Relaxed structures: I4/mmm WSi2(110) on Fm-3m Rh2P(111)

3 cells of WSi2(110) on 4 of Rh2P(111), with [3-3-1] along [10-1]; the film is strained by −0.2% and −0.9% in the plane and +0.2% along its normal. The learned potential PET-MAD placed the film on the substrate, for up to three pairs of terminations. DFT then relaxed up to 6 Å on each side of the interface, with the rest of the substrate held and the rest of the film rigid, and the same atoms of each slab alone.

The interface (16 P, 32 Rh, 36 Si and 18 W atoms), relaxed in r2SCAN+rVV10:
102
Lattice="7.7754 0 0 -3.8877 6.7336 0 0 0 38.4" pbc="T T F"
Rh 0.003 2.241 7.006
Rh 3.891 2.241 7.006
Rh -1.941 5.608 7.006
Rh 1.947 5.608 7.006
P -1.942 3.364 7.729
P 1.946 3.364 7.729
P -3.886 6.731 7.729
P 0.002 6.731 7.729
Rh 1.946 1.121 8.542
Rh 5.834 1.121 8.542
Rh 0.002 4.487 8.542
Rh 3.89 4.487 8.542
Rh 0.001 0 10.107
Rh 3.888 0 10.107
Rh -1.943 3.366 10.107
Rh 1.945 3.366 10.107
P 1.943 1.124 10.898
P 5.831 1.124 10.898
P -0.001 4.49 10.898
P 3.887 4.49 10.898
Rh 0 2.244 11.682
Rh 3.888 2.244 11.682
Rh -1.944 5.611 11.682
Rh 1.944 5.611 11.682
Rh 1.94 1.124 13.266
Rh 5.834 1.117 13.268
Rh 0.005 4.489 13.268
Rh 3.88 4.493 13.267
P 3.895 2.25 14.055
P -0.013 2.252 14.061
P -1.945 5.602 14.055
P 1.945 5.611 14.06
Rh 5.826 3.369 14.833
Rh 0.003 6.731 14.845
Rh 7.773 0 14.86
Rh 1.942 3.368 14.86
Rh -0.076 2.287 16.446
Rh 3.949 2.267 16.439
Rh -1.934 5.546 16.439
Rh 1.932 5.617 16.493
P 1.948 3.379 17.165
P 0.001 6.732 17.158
P 3.878 6.722 17.166
P 5.825 3.37 17.357
Rh 1.935 1.126 17.765
Rh 3.861 4.503 18.093
Rh 5.837 1.087 18.154
Rh 0.033 4.5 18.154
Si -0.563 1.094 20.094
Si 4.467 1.129 20.094
Si 0.713 3.304 20.093
Si 3.228 3.34 20.096
W 5.812 3.376 20.058
Si -3.224 5.632 20.097
W 1.975 5.591 20.148
Si -0.69 5.665 20.095
W 1.954 1.114 20.277
Si 5.209 2.241 22.318
Si -1.283 4.466 22.318
Si 1.295 4.502 22.332
Si 2.578 6.725 22.332
W 0.002 2.241 22.412
Si 2.604 2.254 22.424
W 3.899 4.48 22.375
Si -2.596 6.715 22.424
W 0.003 6.73 22.411
Si -0.645 1.12 24.644
Si 4.539 1.117 24.644
Si 0.65 3.362 24.644
Si -0.644 5.608 24.644
W 1.947 1.118 24.662
Si 3.25 3.372 24.653
W 5.83 3.365 24.652
W 1.951 5.605 24.65
Si 4.534 5.596 24.653
Si 1.305 0.003 26.919
W 0.003 2.24 26.918
Si 2.593 2.233 26.917
Si 5.192 2.247 26.919
Si -1.295 4.478 26.917
Si 1.305 4.492 26.919
W 3.891 4.484 26.918
W 0.003 6.729 26.918
Si 2.593 6.722 26.917
W 1.948 1.119 29.123
W -1.94 3.364 29.123
W 1.948 5.608 29.123
Si -0.644 1.118 29.199
Si 4.541 1.12 29.198
Si 0.653 3.365 29.198
Si 3.244 3.362 29.199
Si -3.235 5.609 29.198
Si -0.644 5.607 29.199
W 0.008 2.241 31.325
W 3.896 4.485 31.325
W 0.008 6.73 31.325
Si 1.317 0.02 31.496
Si 2.584 2.218 31.488
Si 5.204 2.264 31.496
Si -1.304 4.463 31.488
Si 1.317 4.509 31.496
Si 2.584 6.707 31.488

The strained slab of I4/mmm WSi2(110) alone (36 Si and 18 W atoms), relaxed in r2SCAN+rVV10:
54
Lattice="7.7754 0 0 -3.8877 6.7336 0 0 0 25.6" pbc="T T F"
Si -0.639 1.132 7.079
Si 4.523 1.093 7.079
Si 0.635 3.338 7.079
Si 3.249 3.376 7.079
Si -0.639 5.621 7.079
Si 4.523 5.582 7.079
W 1.942 1.113 7.224
W 5.83 3.357 7.224
W 1.942 5.602 7.224
W -0.002 2.235 9.41
Si 2.586 2.228 9.362
Si 5.186 2.242 9.363
Si -1.302 4.473 9.362
Si 1.298 4.486 9.363
W 3.886 4.48 9.41
Si -2.59 6.731 9.363
W -0.002 6.724 9.41
Si 2.586 6.718 9.362
W 1.943 1.114 11.661
Si 4.534 1.113 11.654
Si 7.127 1.114 11.654
Si 0.646 3.358 11.654
Si 3.239 3.359 11.654
W 5.83 3.358 11.661
Si -0.649 5.603 11.654
W 1.943 5.603 11.661
Si 4.534 5.602 11.654
W -0.001 2.236 13.926
Si 2.589 2.229 13.925
Si 5.188 2.244 13.927
Si -1.299 4.474 13.925
Si 1.3 4.488 13.927
W 3.886 4.481 13.926
Si -2.587 6.733 13.927
W -0.001 6.725 13.926
Si 2.589 6.718 13.925
W 1.944 1.115 16.131
W 5.831 3.36 16.131
W 1.944 5.604 16.131
Si 4.536 1.116 16.206
Si 7.127 1.114 16.207
Si 0.649 3.361 16.206
Si 3.239 3.359 16.207
Si -0.648 5.603 16.207
Si 4.536 5.606 16.206
W 0.004 2.237 18.332
W 3.891 4.482 18.332
W 0.004 6.726 18.332
Si 1.312 0.016 18.504
Si 2.579 2.215 18.496
Si 5.2 2.261 18.504
Si -1.308 4.459 18.496
Si 1.312 4.505 18.504
Si 2.579 6.704 18.496
